Relaxed surfaces of HoScOsRe3 (P63mc)

Miller indices refer to the conventional cell with roughly a = 5.3 Å, c = 8.7 Å. A slab's termination, or an adsorbate's site, needn't be the most stable one. Unless it was free, the lattice is the bulk crystal's, which may come from another functional.

A (10-10) slab with Ho6Os2Re2Sc2 beyond the crystal's formula (Ho10Os6Re14Sc6), relaxed in r2SCAN:
36
Lattice="5.241 0 0 0 8.856 0 0 0 27.5175" pbc="T T F"
Ho 2.462 6.776 7.217
Ho 1.421 2.144 7.623
Ho 5.077 4.917 7.779
Sc 5.075 8.291 7.975
Re 3.892 2.204 8.641
Os 2.586 4.423 9.191
Os 2.604 8.842 9.203
Re 1.261 6.616 9.954
Re 3.915 6.619 9.969
Sc 0.079 3.86 10.726
Ho 0.072 0.542 10.755
Re 2.673 2.21 10.784
Re 0.046 6.633 12.175
Ho 2.661 4.98 12.251
Sc 2.658 8.26 12.269
Re 1.423 2.215 12.956
Re 3.975 2.217 13.019
Os 0.052 4.427 13.757
Os 0.052 8.855 13.761
Re 3.975 6.645 14.499
Re 1.423 6.643 14.561
Sc 2.658 3.832 15.248
Ho 2.661 0.552 15.267
Re 0.046 2.205 15.343
Re 2.673 6.638 16.734
Ho 0.072 4.97 16.763
Sc 0.079 8.288 16.791
Re 3.915 2.191 17.549
Re 1.261 2.188 17.563
Os 2.604 4.414 18.314
Os 2.586 8.851 18.327
Re 3.892 6.632 18.877
Sc 5.075 3.863 19.542
Ho 5.077 0.489 19.739
Ho 1.421 6.572 19.895
Ho 2.462 2.348 20.3

A (10-10) slab with Ho8Os2Sc2 beyond the crystal's formula (Ho18Os12Re30Sc12), relaxed in r2SCAN:
72
Lattice="8.856 0 0 0 10.4821 0 0 0 27.5175" pbc="T T F"
Ho 6.739 2.565 7.216
Ho 6.784 7.763 7.203
Ho 2.151 1.357 7.745
Ho 4.771 5.222 7.707
Ho 4.912 10.349 7.771
Sc 8.455 5.196 7.927
Sc 8.277 10.367 7.965
Re 2.191 8.948 8.501
Re 2.193 3.992 8.631
Re 2.185 6.425 8.559
Os 4.417 2.609 9.164
Os 8.842 2.611 9.183
Os 4.474 7.82 9.188
Os 8.796 7.819 9.194
Re 6.611 1.24 9.944
Re 6.615 3.925 9.916
Re 6.621 6.464 9.928
Re 6.618 9.135 9.967
Ho 0.54 10.466 10.737
Sc 3.86 10.459 10.723
Re 2.208 2.591 10.768
Ho 0.525 5.249 10.83
Sc 3.849 5.263 10.778
Re 2.211 7.872 10.826
Ho 4.972 2.594 12.223
Re 6.627 5.214 12.169
Re 6.636 10.46 12.19
Sc 8.272 2.589 12.252
Ho 4.978 7.847 12.259
Sc 8.272 7.85 12.285
Re 2.217 1.355 12.944
Re 2.216 3.903 13.007
Re 2.214 6.588 13.014
Re 2.216 9.154 12.994
Os 4.422 5.237 13.741
Os 0 0 13.758
Os 4.428 0 13.76
Os 8.85 5.245 13.776
Re 6.644 1.329 14.524
Re 6.642 3.894 14.503
Re 6.644 6.579 14.51
Re 6.645 9.127 14.574
Sc 3.844 2.632 15.232
Re 2.208 0.022 15.328
Ho 0.55 2.635 15.259
Re 2.2 5.268 15.349
Ho 0.544 7.889 15.294
Sc 3.844 7.893 15.266
Re 6.639 2.61 16.692
Ho 4.953 5.233 16.687
Sc 8.277 5.219 16.74
Re 6.636 7.891 16.749
Ho 4.968 0.016 16.781
Sc 8.288 0.023 16.794
Re 2.19 1.347 17.551
Re 2.193 4.018 17.59
Re 2.187 6.557 17.601
Re 2.183 9.243 17.574
Os 0.046 2.662 18.329
Os 4.368 2.663 18.323
Os 4.414 7.871 18.335
Os 8.845 7.873 18.354
Re 6.621 6.49 18.886
Re 6.619 1.534 19.016
Re 6.613 4.057 18.959
Sc 3.849 0.115 19.552
Sc 4.027 5.286 19.59
Ho 0.484 0.133 19.746
Ho 0.343 5.26 19.811
Ho 6.579 9.125 19.772
Ho 2.356 2.719 20.314
Ho 2.311 7.918 20.301

A (10-10) slab with Ho7Os3ReSc3 beyond the crystal's formula (Ho16Os12Re28Sc12), relaxed in r2SCAN:
68
Lattice="5.241 0 0 0 17.712 0 0 0 30.4696" pbc="T T F"
Ho 2.621 9.623 8.056
Ho 0 13.655 9.14
Ho 2.621 2.103 9.186
Ho 0 4.808 9.324
Sc 0 17.164 9.43
Sc 0 8.405 9.53
Re 1.247 11.081 10.015
Re 3.994 11.081 10.015
Os 2.621 13.238 10.674
Os 2.621 8.699 10.778
Os 2.621 17.682 10.83
Os 2.621 4.296 10.88
Re 1.26 15.419 11.327
Re 3.981 15.419 11.327
Re 1.251 6.535 11.422
Re 3.99 6.535 11.422
Ho 0 0.502 12.226
Re 2.621 2.147 12.163
Re 2.621 10.963 12.241
Sc 0 12.638 12.184
Sc 0 3.836 12.346
Ho 0 9.324 12.324
Re 0 15.449 13.617
Re 0 6.555 13.723
Ho 2.621 13.765 13.656
Sc 2.621 17.056 13.72
Ho 2.621 4.929 13.792
Sc 2.621 8.176 13.767
Re 1.36 2.151 14.456
Re 3.881 2.151 14.456
Re 1.347 10.998 14.467
Re 3.894 10.998 14.467
Os 0 13.23 15.171
Os 0 17.673 15.211
Os 0 4.356 15.288
Os 0 8.768 15.271
Re 1.348 15.442 15.943
Re 3.893 15.442 15.943
Re 1.356 6.564 16.075
Re 3.885 6.564 16.075
Ho 2.621 0.491 16.747
Ho 2.621 9.343 16.744
Sc 2.621 12.624 16.699
Re 0 2.157 16.819
Sc 2.621 3.746 16.752
Re 0 10.985 16.779
Ho 0 13.771 18.115
Sc 0 8.251 18.191
Re 2.621 15.406 18.171
Sc 0 17.076 18.232
Ho 0 4.902 18.272
Re 2.621 6.56 18.355
Re 1.258 2.123 19.119
Re 3.983 2.123 19.119
Re 1.254 10.977 19.067
Re 3.987 10.977 19.067
Os 2.621 8.721 19.637
Os 2.621 4.373 19.664
Os 2.621 13.146 19.677
Os 2.621 17.668 19.748
Re 1.249 15.519 20.411
Re 3.992 15.519 20.411
Sc 0 12.856 20.924
Sc 0 3.841 21.053
Ho 0 9.266 21.182
Ho 0 0.361 21.298
Ho 2.621 6.52 21.316
Ho 2.621 14.076 22.388

A (10-10) slab with Ho3OsReSc beyond the crystal's formula (Ho8Os6Re16Sc6), relaxed in r2SCAN:
36
Lattice="5.241 0 0 0 8.856 0 0 0 27.5175" pbc="T T F"
Ho 2.621 6.76 7.177
Ho 0 4.772 7.686
Sc 0 8.464 7.901
Re 1.245 2.196 8.591
Re 3.996 2.196 8.591
Os 2.621 4.463 9.132
Os 2.621 8.814 9.149
Re 1.268 6.622 9.893
Re 3.973 6.622 9.893
Ho 0 0.525 10.81
Re 2.621 2.207 10.82
Sc 0 3.845 10.76
Ho 2.621 4.97 12.217
Re 0 6.628 12.154
Sc 2.621 8.276 12.257
Re 1.342 2.213 13.013
Re 3.899 2.213 13.013
Os 0 4.422 13.743
Os 0 8.85 13.774
Re 1.342 6.641 14.504
Re 3.899 6.641 14.504
Ho 2.621 0.542 15.3
Sc 2.621 3.848 15.261
Re 0 2.2 15.364
Ho 0 4.953 16.708
Re 2.621 6.635 16.698
Sc 0 8.273 16.757
Re 1.268 2.194 17.624
Re 3.973 2.194 17.624
Os 2.621 0.035 18.386
Os 2.621 4.386 18.369
Re 1.245 6.624 18.926
Re 3.996 6.624 18.926
Sc 0 4.036 19.616
Ho 0 0.344 19.831
Ho 2.621 2.332 20.34

A (10-10) slab with Ho7Os3ReSc3 beyond the crystal's formula (Ho16Os12Re28Sc12), relaxed in r2SCAN:
68
Lattice="8.856 0 0 0 10.4821 0 0 0 30.4696" pbc="T T F"
Ho 1.978 1.669 9.03
Ho 1.978 8.813 9.03
Ho 4.906 0 9.248
Ho 4.757 5.241 9.233
Sc 8.035 0 9.419
Sc 8.441 5.241 9.45
Re 2.164 4.042 10.136
Re 2.164 6.44 10.136
Os 4.315 2.609 10.773
Os 8.738 2.645 10.811
Os 8.738 7.837 10.811
Os 4.315 7.874 10.773
Re 6.5 1.317 11.439
Re 6.54 3.976 11.375
Re 6.54 6.506 11.375
Re 6.5 9.165 11.439
Ho 0.408 0 12.18
Sc 3.802 0 12.217
Re 2.097 2.58 12.225
Re 2.097 7.902 12.225
Sc 3.786 5.241 12.3
Ho 0.425 5.241 12.363
Re 6.538 0 13.703
Ho 4.885 2.606 13.738
Re 6.529 5.241 13.661
Ho 4.885 7.876 13.738
Sc 8.157 2.604 13.758
Sc 8.157 7.878 13.758
Re 2.111 1.35 14.407
Re 2.111 9.132 14.407
Re 2.12 3.888 14.489
Re 2.12 6.594 14.489
Os 4.322 0 15.248
Os 8.75 0 15.222
Os 4.334 5.241 15.203
Os 8.762 5.241 15.266
Re 6.548 3.888 15.981
Re 6.548 6.594 15.981
Re 6.539 1.35 16.063
Re 6.539 9.132 16.063
Ho 0.457 2.606 16.732
Sc 3.729 2.604 16.712
Ho 0.457 7.876 16.732
Sc 3.729 7.878 16.712
Re 2.11 0 16.766
Re 2.101 5.241 16.808
Ho 4.853 5.241 18.107
Re 6.525 2.58 18.244
Sc 8.214 5.241 18.169
Re 6.525 7.902 18.244
Ho 4.836 0 18.29
Sc 8.23 0 18.252
Re 2.072 1.317 19.031
Re 2.072 9.165 19.031
Re 2.112 3.976 19.095
Re 2.112 6.506 19.095
Os 4.31 2.645 19.658
Os 8.743 2.609 19.697
Os 4.31 7.837 19.658
Os 8.743 7.874 19.697
Re 6.592 4.042 20.334
Re 6.592 6.44 20.334
Sc 4.013 5.241 21.02
Sc 3.607 0 21.051
Ho 0.478 0 21.222
Ho 0.329 5.241 21.237
Ho 6.406 1.669 21.44
Ho 6.406 8.813 21.44

A (10-10) slab with Ho3OsReSc beyond the crystal's formula (Ho8Os6Re16Sc6), relaxed in r2SCAN:
36
Lattice="5.241 0 0 0 8.856 0 0 0 30.4696" pbc="T T F"
Ho 2.621 0.882 8.026
Ho 0 4.891 9.13
Sc 0 8.488 9.487
Re 1.248 2.291 10.015
Re 3.993 2.291 10.015
Os 2.621 4.439 10.701
Os 2.621 8.758 10.753
Re 1.256 6.585 11.36
Re 3.985 6.585 11.36
Re 2.621 2.138 12.237
Sc 0 3.815 12.195
Ho 0 0.494 12.307
Ho 2.621 4.918 13.694
Re 0 6.588 13.669
Sc 2.621 8.206 13.747
Re 1.348 2.158 14.477
Re 3.893 2.158 14.477
Os 0 4.379 15.209
Os 0 8.807 15.261
Re 1.348 6.586 15.992
Re 3.893 6.586 15.992
Sc 2.621 3.778 16.723
Ho 2.621 0.49 16.776
Re 0 2.16 16.801
Ho 0 4.922 18.162
Re 2.621 6.566 18.232
Sc 0 8.243 18.274
Re 1.256 2.157 19.11
Re 3.985 2.157 19.11
Os 2.621 4.33 19.716
Os 2.621 0.011 19.769
Re 1.248 6.719 20.455
Re 3.993 6.719 20.455
Sc 0 4.06 20.983
Ho 0 0.463 21.34
Ho 2.621 5.31 22.444

A (10-10) slab with Ho4Sc2 beyond the crystal's formula (Ho8Os4Re12Sc6), relaxed in r2SCAN:
30
Lattice="5.241 0 0 0 8.856 0 0 0 25.9307" pbc="T T F"
Ho 0 2.141 7.253
Ho 2.621 0.111 7.727
Sc 2.621 3.969 7.894
Ho 0 5.045 9.143
Re 2.621 6.617 9.37
Sc 0 8.311 9.366
Re 1.23 2.211 9.858
Re 4.011 2.211 9.858
Os 2.621 4.426 10.643
Os 2.621 0.069 10.66
Re 1.267 6.682 11.548
Re 3.974 6.682 11.548
Ho 0 0.584 12.241
Re 2.621 2.261 12.18
Sc 0 3.917 12.189
Ho 2.621 5.012 13.69
Sc 2.621 8.345 13.742
Re 0 6.689 13.751
Re 1.353 2.254 14.383
Re 3.888 2.254 14.383
Os 0 4.496 15.271
Os 0 8.854 15.288
Re 1.39 6.639 16.073
Re 3.851 6.639 16.073
Re 0 2.189 16.561
Sc 2.621 3.883 16.565
Ho 2.621 0.617 16.788
Sc 0 8.397 18.037
Ho 0 4.539 18.204
Ho 2.621 6.569 18.678

A (10-10) slab with Ho2Os2Re2Sc6 beyond the crystal's formula (Ho6Os6Re14Sc10), relaxed in r2SCAN:
36
Lattice="5.241 0 0 0 8.856 0 0 0 27.5175" pbc="T T F"
Sc 2.504 6.748 7.422
Ho 5.115 4.916 7.735
Sc 5.116 8.293 7.931
Sc 1.336 2.162 7.974
Re 3.881 2.204 8.61
Os 2.608 4.429 9.191
Os 2.626 8.844 9.201
Re 1.252 6.619 9.962
Re 3.92 6.622 9.959
Sc 0.065 3.86 10.72
Ho 0.059 0.541 10.752
Re 2.664 2.213 10.78
Re 0.041 6.637 12.177
Ho 2.655 4.981 12.253
Sc 2.652 8.266 12.271
Re 1.416 2.218 12.951
Re 3.972 2.219 13.017
Os 0.045 0.001 13.76
Os 0.045 4.429 13.758
Re 3.972 6.647 14.5
Re 1.416 6.646 14.567
Sc 2.652 3.838 15.247
Ho 2.655 0.553 15.265
Re 0.041 2.209 15.341
Re 2.664 6.641 16.738
Ho 0.059 4.969 16.766
Sc 0.065 8.288 16.797
Re 1.252 2.191 17.556
Re 3.92 2.194 17.559
Os 2.608 0.001 18.327
Os 2.626 4.416 18.316
Re 3.881 6.632 18.908
Sc 1.336 6.59 19.543
Sc 5.116 3.865 19.587
Ho 5.115 0.488 19.783
Sc 2.504 2.32 20.095

A (10-10) slab with Ho2Os2Sc8 beyond the crystal's formula (Ho12Os12Re30Sc18), relaxed in r2SCAN:
72
Lattice="8.856 0 0 0 10.4821 0 0 0 27.5175" pbc="T T F"
Sc 6.75 2.578 7.409
Sc 6.736 7.785 7.403
Ho 4.789 5.22 7.685
Ho 4.911 10.38 7.725
Sc 8.443 5.226 7.902
Sc 8.294 10.372 7.917
Sc 2.166 1.284 8.051
Re 2.197 8.964 8.502
Re 2.196 3.99 8.619
Re 2.194 6.423 8.562
Os 0.003 2.62 9.176
Os 4.416 2.616 9.162
Os 4.471 7.831 9.182
Os 8.803 7.83 9.189
Re 6.616 1.24 9.936
Re 6.62 3.928 9.91
Re 6.622 6.469 9.934
Re 6.62 9.15 9.96
Ho 0.536 10.465 10.739
Sc 3.862 10.462 10.719
Re 2.21 2.586 10.773
Ho 0.528 5.248 10.818
Sc 3.85 5.258 10.768
Re 2.213 7.875 10.832
Ho 4.973 2.598 12.222
Re 6.63 5.218 12.164
Re 6.637 10.464 12.183
Sc 8.274 2.595 12.25
Ho 4.978 7.847 12.258
Sc 8.275 7.848 12.283
Re 2.217 1.355 12.949
Re 2.217 3.903 13.006
Re 2.215 6.581 13.016
Re 2.218 9.153 12.995
Os 4.424 5.237 13.744
Os 0 -0.001 13.758
Os 4.428 0.001 13.759
Os 8.852 5.245 13.773
Re 6.646 1.329 14.522
Re 6.643 3.901 14.502
Re 6.645 6.579 14.512
Re 6.645 9.128 14.569
Sc 3.847 2.634 15.235
Re 2.209 0.018 15.334
Ho 0.55 2.635 15.26
Ho 0.545 7.884 15.295
Sc 3.846 7.887 15.267
Re 2.202 5.264 15.353
Re 6.641 2.607 16.685
Ho 4.956 5.234 16.699
Sc 8.278 5.224 16.75
Re 6.638 7.896 16.745
Ho 4.964 0.017 16.778
Sc 8.29 0.021 16.799
Re 2.192 1.332 17.558
Re 2.194 4.013 17.583
Re 2.192 6.554 17.607
Re 2.188 9.242 17.581
Os 0.043 2.651 18.336
Os 4.375 2.652 18.328
Os 4.431 7.862 18.342
Os 8.844 7.866 18.355
Re 6.624 6.492 18.898
Re 6.625 1.518 19.015
Re 6.622 4.059 18.955
Sc 6.594 9.198 19.467
Sc 3.866 0.111 19.6
Sc 4.015 5.256 19.616
Ho 0.483 0.102 19.793
Ho 0.361 5.262 19.832
Sc 2.308 2.697 20.115
Sc 2.322 7.904 20.108
